Relaxed point defects in MgAl3Zr12 (P-6m2)

Each is one defect in a periodic cell, named by the atoms that it adds and removes. Nearby atoms may have rearranged, and its site needn't be the most stable one. Unless it was free, the lattice is the bulk crystal's, which may come from another functional.

One Mg vacancy (Al9Mg2Zr36, net moment 0.7 μB), relaxed in r2SCAN:
47
Lattice="0 0 10.1767 9.3531 5.4 0 -9.3531 5.4 0" pbc="T T T"
Zr -1.636 0.984 0
Zr 1.542 0.975 0
Zr -3.216 3.569 0
Zr 3.116 3.558 0
Mg 6.204 3.643 0
Zr -0.009 3.657 0
Zr -4.739 6.291 0
Zr 1.39 6.322 0
Zr 4.676 6.349 0
Zr -0.152 8.864 0
Mg 3.034 9.014 0
Al -3.147 1.846 2.544
Al 3.143 1.817 2.539
Zr -1.531 4.578 2.53
Zr -0.027 1.904 2.597
Zr -7.788 4.522 2.564
Zr -4.728 4.517 2.595
Zr 1.544 4.521 2.594
Zr 4.714 4.489 2.593
Zr 7.739 4.542 2.587
Zr -3.077 7.302 2.556
Al 0.003 7.265 2.601
Zr 3.09 7.291 2.568
Zr -1.653 0.964 5.088
Zr 1.606 0.966 5.088
Al -6.248 3.645 5.088
Zr -3.106 3.576 5.088
Zr 3.106 3.554 5.088
Al 6.231 3.622 5.088
Al -0.031 3.654 5.088
Zr -1.533 6.341 5.088
Zr -4.716 6.382 5.088
Zr 1.511 6.381 5.088
Zr 4.701 6.37 5.088
Zr -0.01 9.004 5.088
Al -3.147 1.846 7.632
Al 3.143 1.817 7.638
Zr -0.027 1.904 7.58
Zr -7.788 4.522 7.613
Zr -4.728 4.517 7.581
Zr 1.544 4.521 7.582
Zr 4.714 4.489 7.584
Zr 7.739 4.542 7.589
Zr -1.531 4.578 7.646
Zr -3.077 7.302 7.621
Al 0.003 7.265 7.575
Zr 3.09 7.291 7.608

One Zr vacancy (Al9Mg3Zr35), relaxed in r2SCAN:
47
Lattice="0 0 10.1767 9.3531 5.4 0 -9.3531 5.4 0" pbc="T T T"
Zr -1.601 0.941 0
Zr 1.585 0.921 0
Mg -6.213 3.613 0
Zr -3.149 3.55 0
Mg -0.003 3.602 0
Zr 3.112 3.567 0
Zr -4.698 6.312 0
Zr 1.502 6.316 0
Zr 4.77 6.325 0
Zr -1.532 6.352 0
Zr 0.025 8.907 0
Mg -3.117 8.974 0
Al 3.1 1.81 2.49
Al -3.113 1.823 2.555
Zr 0.025 1.823 2.616
Zr -1.523 4.479 2.58
Zr 1.552 4.467 2.616
Zr 4.73 4.512 2.58
Al -0.018 7.185 2.555
Zr 3.134 7.249 2.563
Zr 1.575 9.848 2.58
Zr -1.593 9.862 2.563
Zr -4.775 4.566 2.723
Zr -3.224 7.252 2.723
Zr -1.569 0.914 5.088
Zr 3.337 3.39 5.088
Zr -3.035 3.559 5.088
Al 0.083 3.552 5.088
Al 6.297 3.686 5.088
Zr -7.503 6.216 5.088
Zr -1.482 6.248 5.088
Zr 1.542 6.302 5.088
Zr 4.732 6.365 5.088
Zr -0.029 8.92 5.088
Al 3.074 8.904 5.088
Zr -4.775 4.566 7.454
Zr -3.224 7.252 7.454
Al -3.113 1.823 7.621
Zr 0.025 1.823 7.561
Zr -1.523 4.479 7.597
Zr 1.552 4.467 7.561
Zr 4.73 4.512 7.597
Al -0.018 7.185 7.621
Zr 3.134 7.249 7.614
Zr 1.575 9.848 7.597
Zr -1.593 9.862 7.614
Al 3.1 1.81 7.687

One Al vacancy (Al8Mg3Zr36, net moment 0.4 μB), relaxed in r2SCAN:
47
Lattice="0 0 10.1767 9.3531 5.4 0 -9.3531 5.4 0" pbc="T T T"
Zr 1.481 4.489 2.547
Al -6.236 7.173 2.54
Al -0.053 7.2 2.537
Al 6.196 7.17 2.476
Zr -0.012 1.777 2.558
Zr -1.639 4.446 2.64
Zr 4.666 4.501 2.61
Zr 7.706 4.474 2.587
Zr -3.161 7.242 2.564
Zr 3.056 7.238 2.566
Zr 1.584 9.876 2.561
Zr -4.732 4.392 2.675
Zr -1.688 0.997 5.087
Zr -0.04 3.578 5.087
Zr 3.097 3.58 5.087
Al 6.196 3.665 5.087
Zr -7.708 6.284 5.087
Zr -4.675 6.367 5.087
Zr -1.584 6.445 5.087
Zr 1.476 6.367 5.087
Zr 4.72 6.572 5.087
Zr -0.042 8.996 5.087
Al 3.012 9.002 5.087
Zr -4.732 4.392 7.499
Zr -1.639 4.446 7.535
Zr -0.012 1.777 7.617
Zr 1.481 4.489 7.628
Zr 4.666 4.501 7.565
Zr 7.706 4.474 7.588
Al -6.236 7.173 7.635
Zr -3.161 7.242 7.611
Al -0.053 7.2 7.638
Zr 3.056 7.238 7.608
Zr 1.584 9.876 7.614
Al 6.196 7.17 7.698
Zr 1.593 0.945 10.176
Zr 3.09 3.53 10.176
Zr -3.144 3.573 10.176
Mg -0.058 3.601 10.176
Mg 6.189 3.586 10.176
Zr -4.775 6.287 10.176
Zr -1.527 6.303 10.176
Zr 4.68 6.302 10.176
Zr 7.718 6.303 10.176
Zr 1.458 6.353 10.176
Zr -0.041 8.935 10.176
Mg 3.104 8.999 10.176
